Relaxed structures: I41/amd Sn(101) on R-3m PdCoO2(0001)

3 cells of Sn(101) on 8 of PdCoO2(0001), with [010] along [1-210]; the film is strained by −2.2% and −3.5% in the plane and +3.3% along its normal. The learned potential PET-MAD placed the film on the substrate, for up to three pairs of terminations. DFT then relaxed up to 6 Å on each side of the interface, with the rest of the substrate held and the rest of the film rigid, and the same atoms of each slab alone.

The interface (Co16O32Pd16Sn30), relaxed in r2SCAN+rVV10:
94
Lattice="-5.634 0 0 2.817 -9.7584 0 0 0 38.4" pbc="T T F"
O -1.407 -8.938 7.183
O 1.409 -8.938 7.183
O -2.816 -6.498 7.183
O 0.001 -6.498 7.183
O -4.225 -4.059 7.183
O -1.407 -4.059 7.183
O -2.816 -1.619 7.183
O 0.001 -1.619 7.183
Co -2.817 -8.125 8.049
Co 0 -8.125 8.049
Co -1.409 -5.685 8.049
Co 1.409 -5.685 8.049
Co -2.817 -3.245 8.049
Co 0 -3.245 8.049
Co -4.225 -0.806 8.049
Co -1.409 -0.806 8.049
O -2.816 -9.751 9.036
O 0.001 -9.751 9.036
O -1.407 -7.312 9.036
O 1.41 -7.312 9.036
O -2.816 -4.872 9.036
O 0.001 -4.872 9.036
O -4.224 -2.432 9.036
O -1.407 -2.432 9.036
Pd -2.814 -9.756 10.999
Pd 0.003 -9.756 10.999
Pd -1.406 -7.316 10.999
Pd 1.411 -7.316 10.999
Pd -2.814 -4.877 10.999
Pd 0.003 -4.877 10.999
Pd -4.223 -2.437 10.999
Pd -1.406 -2.437 10.999
O -2.815 -9.757 12.995
O 0.003 -9.756 12.995
O -1.408 -7.322 12.989
O 1.41 -7.322 12.988
O -2.815 -4.874 12.985
O 0.002 -4.873 12.985
O -4.222 -2.434 12.993
O -1.406 -2.434 12.993
Co -2.817 -6.505 13.941
Co 0.001 -6.504 13.94
Co -4.223 -4.062 13.947
Co -1.407 -4.063 13.947
Co -1.406 -8.941 13.958
Co 1.411 -8.943 13.957
Co -2.812 -1.624 13.957
Co 0.001 -1.623 13.958
O -2.817 -8.122 14.918
O 0.005 -8.116 14.912
O -1.408 -5.689 14.891
O 1.407 -5.689 14.89
O -2.815 -3.259 14.912
O 0.002 -3.254 14.917
O -4.222 -0.812 14.907
O -1.405 -0.81 14.922
Pd -1.466 -5.68 16.987
Pd 1.346 -5.686 16.987
Pd -2.821 -3.24 17.046
Pd -4.209 -0.818 17.011
Pd -2.798 -8.094 17.07
Pd 0.006 -8.127 17.051
Pd 0.013 -3.265 17.058
Pd -1.386 -0.783 17.061
Sn -1.355 -9.03 19.133
Sn -1.383 -2.408 19.122
Sn 1.436 -8.915 19.209
Sn -2.923 -6.131 19.151
Sn -0.115 -5.263 19.161
Sn -4.17 -2.38 19.185
Sn -1.158 -7.347 21.648
Sn -3.963 -4.201 21.643
Sn -1.178 -0.887 21.762
Sn 1.653 -7.027 22.676
Sn -1.147 -3.752 22.685
Sn -4 -0.473 22.683
Sn 1.681 -9.279 24.632
Sn -1.136 -6.026 24.632
Sn -3.953 -2.773 24.632
Sn -1.135 -8.845 25.518
Sn -3.952 -5.592 25.518
Sn -1.135 -2.339 25.518
Sn 1.683 -7.835 27.462
Sn -1.134 -4.582 27.462
Sn -3.951 -1.329 27.462
Sn -1.134 -7.39 28.49
Sn -3.952 -4.137 28.49
Sn -1.135 -0.884 28.49
Sn 1.676 -6.58 30.312
Sn -1.141 -3.327 30.312
Sn -3.958 -0.075 30.312
Sn 1.676 -9.397 31.3
Sn -1.141 -6.144 31.3
Sn -3.958 -2.891 31.3

The strained slab of I41/amd Sn(101) alone (Sn30), relaxed in r2SCAN+rVV10:
30
Lattice="-5.634 0 0 2.817 -9.7584 0 0 0 25.6" pbc="T T F"
Sn -1.22 -8.662 6.569
Sn -4.037 -5.401 6.571
Sn -1.22 -2.149 6.57
Sn 1.597 -8.254 7.546
Sn -1.22 -4.999 7.551
Sn -4.038 -1.751 7.551
Sn -1.215 -7.411 9.359
Sn -4.032 -4.159 9.364
Sn -1.216 -0.904 9.361
Sn 1.611 -6.98 10.379
Sn -1.206 -3.723 10.381
Sn -4.023 -0.471 10.38
Sn 1.621 -9.242 12.359
Sn -1.196 -5.99 12.359
Sn -4.013 -2.737 12.359
Sn -1.195 -8.808 13.245
Sn -4.012 -5.556 13.245
Sn -1.195 -2.303 13.245
Sn 1.623 -7.798 15.189
Sn -1.194 -4.546 15.189
Sn -4.011 -1.293 15.189
Sn -1.195 -7.353 16.217
Sn -4.012 -4.1 16.217
Sn -1.195 -0.847 16.217
Sn 1.616 -6.544 18.039
Sn -1.201 -3.291 18.039
Sn -4.018 -0.038 18.039
Sn 1.615 -9.36 19.027
Sn -1.202 -6.107 19.027
Sn -4.019 -2.855 19.027

The interface (Co16O32Pd16Sn30), relaxed in r2SCAN+rVV10:
94
Lattice="-5.634 0 0 2.817 -9.7584 0 0 0 38.4" pbc="T T F"
Pd -2.807 -9.745 7.081
Pd 0.01 -9.745 7.081
Pd -1.399 -7.305 7.081
Pd 1.418 -7.305 7.081
Pd -2.807 -4.865 7.081
Pd 0.01 -4.865 7.081
Pd -4.216 -2.426 7.081
Pd -1.399 -2.426 7.081
O -0.002 -9.756 9.145
O 2.815 -9.756 9.145
O -1.411 -7.316 9.145
O 1.406 -7.316 9.145
O -2.819 -4.877 9.145
O -0.002 -4.877 9.145
O -4.228 -2.437 9.145
O -1.411 -2.437 9.145
Co -1.412 -8.943 10.084
Co 1.406 -8.943 10.084
Co -2.82 -6.503 10.084
Co -0.003 -6.503 10.084
Co -4.229 -4.064 10.084
Co -1.412 -4.064 10.084
Co -2.82 -1.624 10.084
Co -0.003 -1.624 10.084
O -2.82 -8.13 11.039
O -0.003 -8.13 11.039
O -1.411 -5.69 11.039
O 1.406 -5.69 11.039
O -2.819 -3.251 11.039
O -0.003 -3.251 11.039
O -4.228 -0.811 11.039
O -1.411 -0.811 11.039
Pd -2.819 -8.139 13.029
Pd -0.01 -8.138 13.023
Pd -1.406 -5.698 13.025
Pd 1.408 -5.696 13.021
Pd 0.002 -3.262 13.034
Pd -2.815 -3.248 13.03
Pd -4.235 -0.824 13.034
Pd -1.404 -0.819 13.032
O -2.816 -8.141 15.028
O -0.017 -8.143 15.012
O -1.397 -5.704 15.018
O 1.411 -5.701 15.008
O 0.01 -3.271 15.039
O -2.809 -3.25 15.029
O -4.244 -0.836 15.039
O -1.397 -0.828 15.034
Co -2.805 -4.892 15.946
Co 2.812 -9.755 15.995
Co -1.415 -7.321 15.978
Co 1.402 -7.326 15.957
Co 0.009 -4.905 15.976
Co -4.215 -2.459 15.999
Co -1.404 -2.455 15.991
Co -2.822 -0.016 15.958
O -1.357 -8.927 16.983
O 1.349 -8.93 16.972
O 0.015 -6.57 17.008
O -2.871 -6.473 16.974
O -4.2 -4.131 16.98
O -1.385 -4.095 16.973
O -2.816 -1.647 16.99
O -0.006 -1.625 16.974
Sn -0.024 -8.342 18.676
Sn -3.849 -5.38 18.768
Sn -0.075 -1.321 19.078
Sn -1.07 -4.25 19.177
Sn -2.91 -1.608 19.255
Sn -2.828 -7.939 20.069
Sn -0.618 -6.417 21.713
Sn -3.456 -3.209 21.838
Sn -0.754 -0.141 22.067
Sn -0.632 -3.006 22.673
Sn -0.717 -9.274 22.783
Sn -3.416 -6.069 22.757
Sn 2.172 -8.443 24.703
Sn -0.645 -5.191 24.703
Sn -3.462 -1.938 24.703
Sn -0.645 -8.009 25.589
Sn -3.462 -4.756 25.589
Sn -0.645 -1.503 25.589
Sn -3.46 -6.999 27.533
Sn -0.643 -3.746 27.533
Sn -3.46 -0.494 27.533
Sn -0.644 -6.554 28.561
Sn -3.461 -3.301 28.561
Sn -0.644 -0.048 28.561
Sn -0.65 -8.997 30.383
Sn -3.467 -5.744 30.383
Sn -0.65 -2.492 30.383
Sn 2.166 -8.561 31.371
Sn -0.651 -5.308 31.371
Sn -3.468 -2.055 31.371
